Relaxed structures: P-6m2 WC(10-11) on P-6m2 NbN(10-11)

1 cell of WC(10-11) on 1 of NbN(10-11), with [1-210] along [1-210]; the film is strained by +1.5% and +1.4% in the plane and −0.7% along its normal. The learned potential PET-MAD placed the film on the substrate, for up to three pairs of terminations. DFT then relaxed up to 6 Å on each side of the interface, with the rest of the substrate held and the rest of the film rigid, and the same atoms of each slab alone.

The interface (7 C, 7 N, 7 Nb and 7 W atoms), relaxed in r2SCAN+rVV10:
28
Lattice="2.9481 0 0 1.474 3.8433 0 0 0 38.4" pbc="T T F"
N 2.949 2.883 6.732
Nb 1.481 1.405 6.978
N 2.949 0.846 8.558
Nb 2.95 3.038 8.854
N 1.474 2.537 10.469
Nb 2.949 0.903 10.782
N 1.474 0.394 12.373
Nb 1.474 2.599 12.691
N 2.948 2.091 14.28
Nb 1.474 0.451 14.598
N 1.475 3.783 16.19
Nb 2.948 2.147 16.503
N 1.474 1.637 18.067
Nb 1.472 3.829 18.432
W 1.478 1.634 20.225
C 2.94 3.301 20.26
W 4.415 3.827 21.989
C 1.467 1.614 22.355
W 2.941 2.137 23.881
C 1.465 3.766 24.18
W 1.464 0.441 25.743
C 2.938 2.079 26.057
W 1.464 2.593 27.622
C 1.462 0.379 27.924
W 2.937 0.9 29.517
C 1.463 2.544 29.805
W 2.94 3.107 31.345
C 2.935 0.804 31.629

The strained slab of P-6m2 WC(10-11) alone (7 C and 7 W atoms), relaxed in r2SCAN+rVV10:
14
Lattice="2.9481 0 0 1.474 3.8433 0 0 0 25.6" pbc="T T F"
W 1.475 1.733 7.101
C 2.947 3.347 7.311
W 2.943 0.016 8.871
C 1.469 1.664 9.169
W 2.943 2.174 10.744
C 1.468 3.808 11.056
W 1.467 0.478 12.611
C 2.941 2.116 12.925
W 1.467 2.63 14.49
C 1.466 0.416 14.791
W 2.94 0.938 16.384
C 1.467 2.581 16.672
W 2.943 3.144 18.213
C 2.938 0.841 18.497
